Relaxed structures from a DFT study of a Ga dangling bond (backed by two As and one O) near the interface of Al2O3 on Ga-terminated GaAs(001)

They can include metastable forms and reference structures, such as a clean host or a free molecule. Learned potentials proposed many of the starting structures, and made any amorphous part.

A reaction's end (Al56As48Ga56H3O95, net moment 1 μB), relaxed in r2SCAN:
258
Lattice="11.3358 0 0 0 11.3358 0 -0.0466 0.1965 31.2178" pbc="T T T"
Ga 8.665 8.697 0.167
Ga 2.573 8.82 0.242
Ga 8.163 2.743 0.268
O 1.728 4.084 0.259
Ga 5.793 5.504 0.329
Ga 0.131 11.255 0.318
Ga 5.268 0.472 0.501
Ga 2.862 2.904 0.993
As 9.815 4.292 1.387
As 1.259 7.152 1.478
As 7.063 7.267 1.489
As 4.101 10.056 1.71
As 9.894 10.06 1.743
As 1.335 1.332 1.919
As 6.965 1.461 1.883
As 4.368 4.445 1.96
Ga 8.459 5.741 2.919
Ga 11.22 2.967 2.995
Ga 2.693 5.846 3.043
Ga 5.609 8.607 3.007
Ga 11.295 8.535 3.055
Ga 8.45 0.044 3.202
Ga 5.7 2.97 3.336
Ga 2.784 11.347 3.302
As 9.849 7.126 4.447
As 9.846 1.564 4.51
As 1.327 4.351 4.452
As 4.162 7.23 4.466
As 6.998 9.959 4.535
As 4.202 1.51 4.615
As 7.136 4.436 4.572
As 1.321 9.924 4.587
Ga 11.259 0.101 5.915
Ga 2.737 2.949 5.94
Ga 5.592 5.807 5.896
Ga 11.268 5.752 5.906
Ga 8.443 8.537 5.912
Ga 5.624 0.079 5.986
Ga 8.475 2.955 5.978
Ga 2.784 8.579 5.981
As 4.19 4.371 7.319
As 9.85 10 7.317
As 1.337 1.504 7.353
As 7.041 1.527 7.365
As 9.882 4.355 7.381
As 1.348 7.159 7.357
As 7.007 7.174 7.361
As 4.19 10.008 7.385
Ga 2.764 0.092 8.783
Ga 8.459 0.086 8.752
Ga 5.594 2.947 8.757
Ga 11.267 2.916 8.785
Ga 2.785 5.766 8.762
Ga 8.427 5.752 8.776
Ga 5.61 8.6 8.793
Ga 11.275 8.607 8.764
As 1.367 4.342 10.149
As 4.191 1.518 10.172
As 9.851 1.487 10.203
As 7.011 4.341 10.207
As 4.177 7.194 10.201
As 9.837 7.194 10.17
As 1.355 10.009 10.217
As 7.046 10.028 10.172
Ga 11.29 5.775 11.536
Ga 5.633 0.104 11.577
Ga 11.282 0.101 11.643
Ga 2.75 2.924 11.566
Ga 8.403 2.877 11.621
Ga 5.605 5.795 11.614
Ga 8.434 8.61 11.607
Ga 2.773 8.595 11.665
As 9.893 4.325 12.916
As 1.374 1.541 13.039
As 4.147 4.351 12.952
As 1.322 7.135 13.036
As 6.986 7.255 13.043
As 4.253 10.047 13.016
As 9.872 9.985 13.044
As 6.983 1.476 13.091
Ga 8.476 5.756 14.251
Ga 2.877 0.159 14.411
Ga 5.477 2.951 14.411
Ga 11.277 2.994 14.427
Ga 2.771 5.71 14.433
Ga 11.303 8.593 14.489
Ga 8.429 11.339 14.475
Ga 5.553 8.633 14.575
As 6.971 4.449 15.601
As 9.869 1.505 15.787
As 9.835 7.055 15.816
As 1.568 9.983 15.768
As 1.352 4.328 15.95
As 3.977 7.236 15.862
As 4.093 1.63 15.976
As 7.092 9.981 16.063
Ga 8.222 2.893 16.887
Ga 0.206 0.196 16.969
Ga 5.622 5.92 17.062
Ga 5.806 0.397 17.216
Ga 0.155 5.988 17.319
Ga 8.248 8.084 17.338
Ga 2.343 2.728 17.605
Ga 2.643 8.593 17.659
O 7.016 1.755 17.887
O 6.691 7.265 17.934
O 0.91 7.684 17.901
H 5.084 3.922 17.97
H 4.998 3.163 18.102
O 1.265 1.244 18.192
O 11.157 10.411 18.425
O 8.698 3.692 18.457
O 4.307 8.41 18.624
O 4.783 11.23 18.688
Al 11.122 8.705 18.821
O 11.241 5.089 18.919
O 9.447 8.008 18.87
O 2.783 3.899 19.012
O 2.303 9.986 19.22
Al 7.547 2.421 19.507
Al 5.818 7.636 19.522
Al 1.104 11.296 19.557
Al 10.022 3.874 19.676
Al 4.003 9.747 19.781
Al 5.208 0.772 20.114
O 6.401 3.763 20.109
Al 4.368 4.004 20.094
Al 1.37 4.752 20.108
O 4.905 6.025 20.128
O 6.919 0.751 20.326
O 9.135 2.304 20.316
O 0.331 3.169 20.346
O 1.884 6.588 20.278
O 7.329 6.902 20.393
O 6.082 9.31 20.436
Al 8.874 7.679 20.579
O 0.003 8.602 20.597
O 4.344 2.213 20.7
Al 7.237 5.191 20.809
O 10.895 11.277 20.776
O 9.049 4.917 20.861
O 1.85 0.887 21.003
Al 3.479 6.663 21.016
O 3.859 8.415 21.143
O 8.741 9.359 21.12
Al 7.339 10.497 21.206
O 4.271 11 21.186
O 3.104 4.652 21.283
Al 9.742 1.124 21.361
Al 0.585 7.071 21.411
Al 10.41 9.794 21.595
Al 0.899 2.218 21.67
O 0.317 5.287 21.655
Al 3.38 1.17 21.831
O 9.893 7.134 22.048
O 8.57 0.24 22.232
Al 5.027 9.267 22.238
Al 9.998 5.26 22.394
O 6.756 5.21 22.526
O 10.773 1.845 22.626
O 2.17 2.74 22.82
O 6.471 10.325 22.844
O 3.558 6.544 22.905
Al 2.987 4.48 23.039
O 1.059 7.676 23.022
O 6.042 7.868 23.036
O 6.676 2.108 23.264
O 9.023 3.853 23.313
Al 5.395 6.183 23.336
O 10.756 9.684 23.33
O 3.991 0.842 23.465
Al 7.231 3.794 23.508
O 4.635 4.364 23.631
O 3.723 9.397 23.593
Al 7.66 0.345 23.759
Al 10.654 7.618 23.83
Al 2.657 7.905 23.791
Al 9.844 2.457 24.007
O 10.639 5.822 24.029
Al 7.139 8.859 24.089
O 1.494 0.687 24.281
Al 5.339 1.618 24.279
Al 0.383 10.668 24.478
Al 3.083 10.884 24.464
Al 1.542 2.569 24.617
O 2.031 4.44 24.563
O 8.247 10.188 24.571
O 8.775 7.806 24.684
O 8.763 1.393 24.844
O 11.161 3.083 24.965
O 1.764 9.689 25.025
O 5.297 6.281 25.088
O 6.422 0.495 25.214
O 6.822 4.211 25.159
Al 5.011 4.448 25.419
Al 10.874 4.804 25.404
O 4.685 2.64 25.529
O 2.332 7.179 25.472
Al 9.481 9.382 25.509
O 11.021 8.166 25.577
O 6.112 8.954 25.624
O 10.609 10.777 25.829
O 3.986 11.385 25.946
Al 2.248 5.458 26.023
Al 1.338 8.458 26.235
O 9.394 5.128 26.334
Al 5.855 7.333 26.348
Al 7.794 1.149 26.423
O 2.031 2.301 26.379
Al 5.651 10.521 26.38
Al 8.965 7.095 26.505
Al 3.705 1.722 26.611
Al 7.609 4.567 26.715
O 3.755 4.858 26.656
O 0.629 5.233 26.744
O 7.341 6.503 26.822
O 7.926 2.78 27.045
O 8.873 8.908 27.101
O 4.612 7.229 27.59
Al 10.543 11.087 27.558
O 6.685 11.489 27.618
O 9.08 0.685 27.807
Al 0.866 2.297 27.778
O 6.052 4.524 27.799
O 2.09 9.01 27.761
O 4.833 9.832 27.858
O 0.706 0.552 28.024
O 10.678 3.16 27.994
O 9.949 6.914 27.999
Al 10.405 5.172 28.103
O 4.353 1.674 28.227
Al 4.51 5.534 28.268
Al 9.018 2.65 28.434
Al 3.747 8.532 28.399
O 11.01 9.696 28.513
O 8.632 4.513 28.751
Al 9.657 8.545 28.769
Al 4.831 11.308 28.783
Al 1.425 10.348 28.923
O 1.863 2.836 29.127
O 3.04 5.378 29.132
Al 7.695 11.453 29.224
Al 6.954 4.858 29.292
O 3.023 11.287 29.301
Al 3.138 1.716 29.543
O 0.103 5.344 29.586
O 5.69 6.036 29.733
O 8.426 9.839 29.715
Al 1.715 4.573 29.802
O 8.287 1.846 29.883
O 3.516 8.477 30.078
O 6.012 11.448 30.094
H 10.779 0.958 30.398
O 9.784 7.723 30.473
O 1.172 10.139 30.708
O 6.902 4.221 30.926
O 3.942 1.972 31.065
Ga 10.859 6.258 31.144

A reaction's end (Al56As48Ga56H3O95, net moment 1 μB), relaxed in r2SCAN:
258
Lattice="11.3358 0 0 0 11.3358 0 -0.0466 0.1965 31.2178" pbc="T T T"
Ga 8.668 8.703 0.175
Ga 2.578 8.822 0.242
Ga 8.171 2.746 0.268
O 1.735 4.084 0.273
Ga 5.802 5.5 0.338
Ga 0.136 11.256 0.325
Ga 5.277 0.47 0.5
Ga 2.873 2.903 0.999
As 9.829 4.285 1.385
As 1.276 7.145 1.475
As 7.078 7.258 1.492
As 4.119 10.044 1.705
As 9.91 10.052 1.749
As 1.353 1.323 1.922
As 6.985 1.449 1.877
As 4.385 4.434 1.966
Ga 8.477 5.728 2.917
Ga 11.236 2.956 2.991
Ga 2.709 5.836 3.041
Ga 5.625 8.594 3.006
Ga 11.315 8.523 3.052
Ga 8.467 0.034 3.203
Ga 5.725 2.953 3.33
Ga 2.804 11.331 3.296
As 1.351 4.332 4.445
As 9.875 7.106 4.438
As 9.871 1.547 4.508
As 4.186 7.211 4.464
As 7.022 9.94 4.529
As 4.233 1.486 4.602
As 7.161 4.415 4.567
As 1.347 9.904 4.582
Ga 11.286 0.079 5.907
Ga 2.77 2.923 5.919
Ga 11.294 5.731 5.897
Ga 5.618 5.781 5.889
Ga 8.471 8.513 5.899
Ga 5.651 0.057 5.978
Ga 8.502 2.935 5.974
Ga 2.809 8.556 5.976
As 1.384 1.474 7.333
As 4.223 4.332 7.306
As 1.378 7.129 7.348
As 7.043 7.143 7.346
As 9.883 9.967 7.303
As 7.073 1.498 7.356
As 9.918 4.33 7.371
As 4.223 9.981 7.374
Ga 2.816 5.723 8.741
Ga 8.496 11.387 8.732
Ga 2.797 0.057 8.773
Ga -0.012 2.89 8.755
Ga 5.628 2.911 8.75
Ga 8.463 5.723 8.766
Ga 5.647 8.567 8.771
Ga 11.306 8.574 8.755
As 1.403 4.311 10.144
As 7.088 9.985 10.15
As 9.928 1.441 10.152
As 4.227 1.474 10.166
As 7.055 4.303 10.191
As 4.219 7.143 10.162
As 9.877 7.157 10.165
As 1.395 9.965 10.207
Ga -0.006 5.743 11.543
Ga 8.497 2.833 11.55
Ga 2.789 2.885 11.554
Ga 5.645 5.763 11.589
Ga 2.808 8.517 11.63
Ga 8.473 8.574 11.597
Ga -0.009 11.398 11.63
Ga 5.671 11.382 11.559
As 4.184 4.325 12.924
As 9.934 4.278 12.904
As 7.112 1.407 12.992
As 1.408 1.507 13.033
As 7.025 7.215 13.026
As 4.299 9.939 12.973
As 9.925 9.94 13.035
As 1.368 7.09 13.051
Ga 5.658 2.938 14.233
Ga 8.529 5.727 14.229
Ga 2.899 11.383 14.323
Ga 11.31 2.958 14.443
Ga 2.81 5.651 14.457
Ga 0.014 8.565 14.503
Ga 8.476 11.27 14.474
Ga 5.577 8.554 14.585
As 4.457 1.391 15.626
As 7.018 4.426 15.563
As 9.874 1.47 15.785
As 9.868 7.01 15.813
As 1.592 9.988 15.8
As 4.007 7.169 15.894
As 1.383 4.269 15.979
As 7.156 9.875 16.076
Ga 8.236 2.877 16.883
Ga 0.186 0.182 17.009
Ga 5.604 5.775 17.038
H 3.538 2.102 17.128
Ga 5.925 0.315 17.219
Ga 0.182 5.955 17.313
Ga 8.223 7.944 17.345
Ga 2.631 8.595 17.69
Ga 2.221 2.765 17.835
O 7.006 1.77 17.88
O 0.907 7.667 17.914
H 5.006 4.691 18.022
O 6.653 7.114 17.951
O 1.113 1.257 18.295
O 8.693 3.7 18.449
O 11.132 10.363 18.431
O 4.3 8.42 18.63
O 4.792 11.255 18.634
Al 11.087 8.665 18.825
O 11.219 5.112 18.935
O 9.417 7.956 18.879
O 2.702 4.036 19.105
O 2.302 10.01 19.23
Al 7.522 2.457 19.501
Al 5.789 7.625 19.525
Al 1.056 11.276 19.6
Al 9.998 3.902 19.689
Al 4.012 9.771 19.787
Al 5.171 0.839 20.052
O 6.37 3.803 20.084
Al 4.336 4.119 20.099
Al 1.327 4.82 20.162
O 4.877 6.077 20.197
O 6.88 0.79 20.313
O 9.098 2.344 20.337
O 1.858 6.647 20.326
O 0.3 3.21 20.389
O 7.296 6.931 20.418
O 6.043 9.331 20.42
O 4.295 2.275 20.65
Al 8.845 7.69 20.597
O 11.289 8.621 20.609
Al 7.205 5.217 20.819
O 10.855 11.292 20.776
O 9.02 4.955 20.866
O 1.818 0.898 21.038
Al 3.446 6.71 21.081
O 8.696 9.38 21.102
O 4.264 11.063 21.144
O 3.825 8.466 21.166
Al 7.293 10.528 21.19
Al 9.714 1.152 21.364
O 3.097 4.725 21.35
Al 0.557 7.12 21.446
Al 10.353 9.818 21.602
Al 0.876 2.239 21.694
O 0.277 5.34 21.673
Al 3.375 1.203 21.805
O 9.85 7.168 22.081
O 8.539 0.257 22.221
Al 5.011 9.279 22.257
Al 9.962 5.293 22.41
O 6.728 5.226 22.537
O 10.748 1.85 22.64
O 2.136 2.781 22.844
O 6.446 10.348 22.839
O 3.543 6.609 22.961
O 6.029 7.889 23.047
Al 2.965 4.504 23.083
O 1.031 7.713 23.054
O 6.655 2.134 23.264
O 9.006 3.875 23.315
O 10.722 9.714 23.334
Al 5.371 6.209 23.36
O 3.968 0.883 23.452
Al 7.214 3.816 23.516
O 3.715 9.44 23.608
O 4.613 4.4 23.667
Al 7.636 0.365 23.753
Al 10.621 7.641 23.849
Al 2.628 7.962 23.831
Al 9.824 2.479 24.015
O 10.616 5.845 24.044
Al 7.127 8.875 24.097
O 1.476 0.708 24.297
Al 5.317 1.644 24.279
Al 0.362 10.688 24.475
Al 3.063 10.924 24.46
Al 1.52 2.59 24.633
O 1.998 4.471 24.595
O 8.228 10.211 24.572
O 8.756 7.831 24.697
O 8.741 1.411 24.841
O 11.141 3.101 24.977
O 1.745 9.697 25.014
O 5.307 6.303 25.114
O 6.401 0.516 25.21
O 6.819 4.229 25.169
Al 5.011 4.473 25.448
Al 10.874 4.824 25.413
O 4.679 2.664 25.54
O 2.313 7.207 25.505
Al 9.459 9.409 25.52
O 10.996 8.188 25.593
O 6.105 8.973 25.633
O 10.597 10.797 25.835
O 3.968 11.413 25.942
Al 2.237 5.487 26.051
O 9.392 5.147 26.344
Al 1.311 8.485 26.252
Al 7.779 1.167 26.422
O 2.021 2.322 26.39
Al 5.86 7.356 26.369
Al 5.634 10.543 26.373
Al 8.966 7.116 26.517
Al 3.696 1.746 26.618
Al 7.611 4.587 26.723
O 3.745 4.881 26.674
O 0.616 5.253 26.766
O 7.345 6.523 26.844
O 7.921 2.796 27.048
O 8.863 8.929 27.114
O 4.613 7.248 27.606
Al 10.536 11.104 27.565
O 6.675 11.505 27.614
O 9.07 0.695 27.808
Al 0.861 2.312 27.792
O 6.045 4.541 27.799
O 2.081 9.036 27.766
O 4.818 9.855 27.85
O 0.7 0.568 28.032
O 10.674 3.172 28.004
O 9.95 6.933 28.01
Al 10.407 5.19 28.11
O 4.348 1.691 28.231
Al 4.505 5.554 28.283
Al 9.014 2.664 28.436
Al 3.739 8.553 28.397
O 11.006 9.712 28.517
O 8.627 4.526 28.754
Al 9.654 8.562 28.779
Al 4.829 11.326 28.782
Al 1.421 10.366 28.93
O 1.862 2.848 29.138
O 3.035 5.395 29.147
Al 7.694 11.463 29.221
Al 6.95 4.865 29.295
O 3.021 11.303 29.306
Al 3.139 1.729 29.552
O 0.102 5.351 29.597
O 5.688 6.04 29.744
O 8.426 9.85 29.724
Al 1.715 4.583 29.817
O 8.288 1.854 29.883
O 3.52 8.488 30.075
O 6.014 11.454 30.089
H 10.779 0.962 30.411
O 9.789 7.734 30.482
O 1.174 10.14 30.712
O 6.906 4.221 30.928
O 3.954 1.975 31.069
Ga 10.86 6.268 31.15

A reaction's end (Al56As48Ga56H3O95, net moment 1 μB), relaxed in r2SCAN:
258
Lattice="11.3358 0 0 0 11.3358 0 -0.0466 0.1965 31.2178" pbc="T T T"
Ga 8.666 8.697 0.167
Ga 2.574 8.82 0.242
Ga 8.164 2.743 0.268
O 1.728 4.083 0.26
Ga 5.794 5.504 0.329
Ga 0.131 11.255 0.317
Ga 5.269 0.472 0.5
Ga 2.863 2.904 0.992
As 9.816 4.292 1.387
As 1.26 7.152 1.478
As 7.063 7.267 1.489
As 4.102 10.056 1.71
As 9.894 10.061 1.742
As 1.336 1.333 1.919
As 6.965 1.462 1.883
As 4.368 4.445 1.96
Ga 8.46 5.742 2.919
Ga 11.221 2.967 2.994
Ga 2.694 5.846 3.043
Ga 5.61 8.607 3.007
Ga 11.296 8.536 3.054
Ga 8.45 0.045 3.202
Ga 5.701 2.97 3.336
Ga 2.784 11.348 3.301
As 9.849 7.127 4.447
As 9.846 1.565 4.51
As 1.327 4.351 4.452
As 4.162 7.231 4.466
As 6.998 9.96 4.534
As 4.202 1.51 4.615
As 7.136 4.437 4.571
As 1.321 9.925 4.587
Ga 11.259 0.102 5.915
Ga 2.737 2.95 5.939
Ga 5.592 5.808 5.895
Ga 11.268 5.753 5.906
Ga 8.444 8.538 5.912
Ga 5.624 0.08 5.986
Ga 8.476 2.956 5.978
Ga 2.784 8.58 5.981
As 4.19 4.372 7.319
As 9.85 10.002 7.317
As 1.337 1.505 7.353
As 7.041 1.528 7.365
As 9.882 4.357 7.381
As 1.348 7.16 7.357
As 7.006 7.176 7.361
As 4.189 10.01 7.384
Ga 2.764 0.094 8.782
Ga 8.459 0.087 8.752
Ga 5.594 2.948 8.757
Ga 11.267 2.917 8.785
Ga 2.784 5.768 8.762
Ga 8.427 5.753 8.776
Ga 5.61 8.601 8.793
Ga 11.275 8.608 8.763
As 1.366 4.343 10.149
As 4.19 1.52 10.171
As 9.851 1.489 10.202
As 7.011 4.342 10.207
As 4.177 7.195 10.201
As 9.836 7.196 10.169
As 1.355 10.01 10.217
As 7.045 10.029 10.172
Ga 11.29 5.776 11.536
Ga 5.632 0.106 11.576
Ga 11.281 0.102 11.643
Ga 2.75 2.926 11.566
Ga 8.402 2.878 11.621
Ga 5.605 5.796 11.614
Ga 8.433 8.611 11.607
Ga 2.772 8.596 11.665
As 9.892 4.327 12.916
As 1.373 1.542 13.039
As 4.146 4.352 12.952
As 1.321 7.136 13.036
As 6.985 7.256 13.042
As 4.253 10.048 13.015
As 9.872 9.986 13.044
As 6.982 1.478 13.091
Ga 8.475 5.757 14.251
Ga 2.876 0.16 14.411
Ga 5.476 2.952 14.411
Ga 11.277 2.995 14.427
Ga 2.77 5.712 14.433
Ga 11.303 8.595 14.489
Ga 8.429 11.341 14.475
Ga 5.553 8.634 14.574
As 6.971 4.451 15.602
As 9.868 1.507 15.787
As 9.834 7.055 15.816
As 1.567 9.985 15.768
As 3.976 7.239 15.861
As 4.092 1.629 15.977
As 1.353 4.329 15.951
As 7.092 9.982 16.062
Ga 8.22 2.894 16.887
Ga 0.205 0.198 16.97
Ga 5.621 5.925 17.061
Ga 5.805 0.397 17.216
Ga 0.154 5.987 17.319
Ga 8.249 8.086 17.338
Ga 2.344 2.727 17.606
Ga 2.642 8.594 17.659
O 7.015 1.755 17.887
O 6.692 7.268 17.934
O 0.91 7.683 17.901
H 5.081 3.933 17.957
H 5 3.172 18.087
O 1.265 1.244 18.192
O 11.157 10.411 18.425
O 8.698 3.691 18.458
O 4.306 8.409 18.624
O 4.783 11.228 18.689
Al 11.122 8.705 18.822
O 11.241 5.088 18.919
O 9.447 8.009 18.871
O 2.784 3.898 19.012
O 2.303 9.985 19.22
Al 7.547 2.42 19.507
Al 5.818 7.636 19.523
Al 1.103 11.296 19.558
Al 10.022 3.873 19.676
Al 4.002 9.745 19.782
Al 5.208 0.77 20.114
O 6.399 3.763 20.108
Al 4.369 4.003 20.096
Al 1.371 4.75 20.108
O 4.906 6.024 20.128
O 6.919 0.75 20.326
O 9.135 2.303 20.315
O 0.331 3.168 20.346
O 1.884 6.587 20.278
O 7.33 6.901 20.393
O 6.082 9.309 20.437
Al 8.874 7.678 20.58
O 0.004 8.602 20.598
O 4.344 2.212 20.7
Al 7.237 5.19 20.808
O 10.895 11.276 20.776
O 9.049 4.915 20.862
O 1.85 0.886 21.004
Al 3.479 6.661 21.016
O 3.859 8.414 21.143
O 8.741 9.358 21.121
Al 7.339 10.496 21.207
O 4.27 10.998 21.186
O 3.105 4.651 21.284
Al 9.742 1.123 21.361
Al 0.585 7.069 21.412
Al 10.41 9.793 21.596
Al 0.899 2.218 21.67
O 0.317 5.286 21.656
Al 3.38 1.169 21.832
O 9.894 7.133 22.047
O 8.57 0.239 22.232
Al 5.027 9.265 22.239
Al 9.998 5.259 22.395
O 6.756 5.208 22.526
O 10.773 1.845 22.626
O 2.17 2.739 22.821
O 6.471 10.324 22.844
O 3.558 6.542 22.906
Al 2.987 4.48 23.04
O 1.059 7.674 23.023
O 6.042 7.867 23.036
O 6.676 2.107 23.264
O 9.023 3.853 23.314
Al 5.395 6.182 23.336
O 10.756 9.684 23.331
O 3.991 0.841 23.465
Al 7.231 3.794 23.508
O 4.635 4.363 23.631
O 3.722 9.396 23.594
Al 7.66 0.345 23.76
Al 10.654 7.617 23.831
Al 2.658 7.903 23.791
Al 9.844 2.456 24.007
O 10.639 5.821 24.029
Al 7.139 8.858 24.089
O 1.495 0.686 24.281
Al 5.339 1.617 24.279
Al 0.383 10.667 24.478
Al 3.083 10.883 24.464
Al 1.542 2.568 24.617
O 2.031 4.439 24.564
O 8.247 10.188 24.572
O 8.776 7.806 24.684
O 8.763 1.392 24.844
O 11.162 3.082 24.965
O 1.764 9.689 25.026
O 5.297 6.281 25.088
O 6.422 0.494 25.214
O 6.822 4.21 25.159
Al 5.011 4.447 25.42
Al 10.875 4.803 25.404
O 4.686 2.64 25.529
O 2.332 7.178 25.472
Al 9.482 9.382 25.509
O 11.021 8.165 25.577
O 6.112 8.953 25.624
O 10.609 10.777 25.829
O 3.987 11.385 25.947
Al 2.248 5.457 26.023
Al 1.338 8.457 26.236
O 9.394 5.127 26.334
Al 5.855 7.333 26.348
Al 7.795 1.149 26.423
O 2.032 2.301 26.379
Al 5.651 10.52 26.38
Al 8.965 7.095 26.505
Al 3.706 1.721 26.611
Al 7.609 4.567 26.715
O 3.755 4.857 26.656
O 0.629 5.232 26.744
O 7.342 6.502 26.822
O 7.926 2.779 27.045
O 8.874 8.908 27.101
O 4.612 7.228 27.59
Al 10.543 11.087 27.558
O 6.686 11.489 27.617
O 9.081 0.685 27.808
Al 0.867 2.297 27.778
O 6.052 4.524 27.799
O 2.09 9.009 27.761
O 4.834 9.832 27.858
O 0.706 0.552 28.024
O 10.679 3.159 27.995
O 9.949 6.914 27.999
Al 10.406 5.172 28.103
O 4.353 1.673 28.227
Al 4.511 5.533 28.268
Al 9.018 2.65 28.434
Al 3.747 8.531 28.399
O 11.01 9.696 28.513
O 8.632 4.512 28.751
Al 9.658 8.545 28.768
Al 4.831 11.308 28.784
Al 1.425 10.347 28.923
O 1.863 2.836 29.127
O 3.041 5.377 29.132
Al 7.695 11.453 29.224
Al 6.955 4.858 29.292
O 3.024 11.287 29.301
Al 3.138 1.716 29.543
O 0.104 5.344 29.586
O 5.691 6.036 29.733
O 8.427 9.839 29.716
Al 1.716 4.573 29.802
O 8.287 1.846 29.883
O 3.518 8.476 30.079
O 6.013 11.447 30.094
H 10.779 0.958 30.397
O 9.785 7.723 30.473
O 1.172 10.138 30.708
O 6.902 4.221 30.926
O 3.943 1.972 31.065
Ga 10.86 6.258 31.143
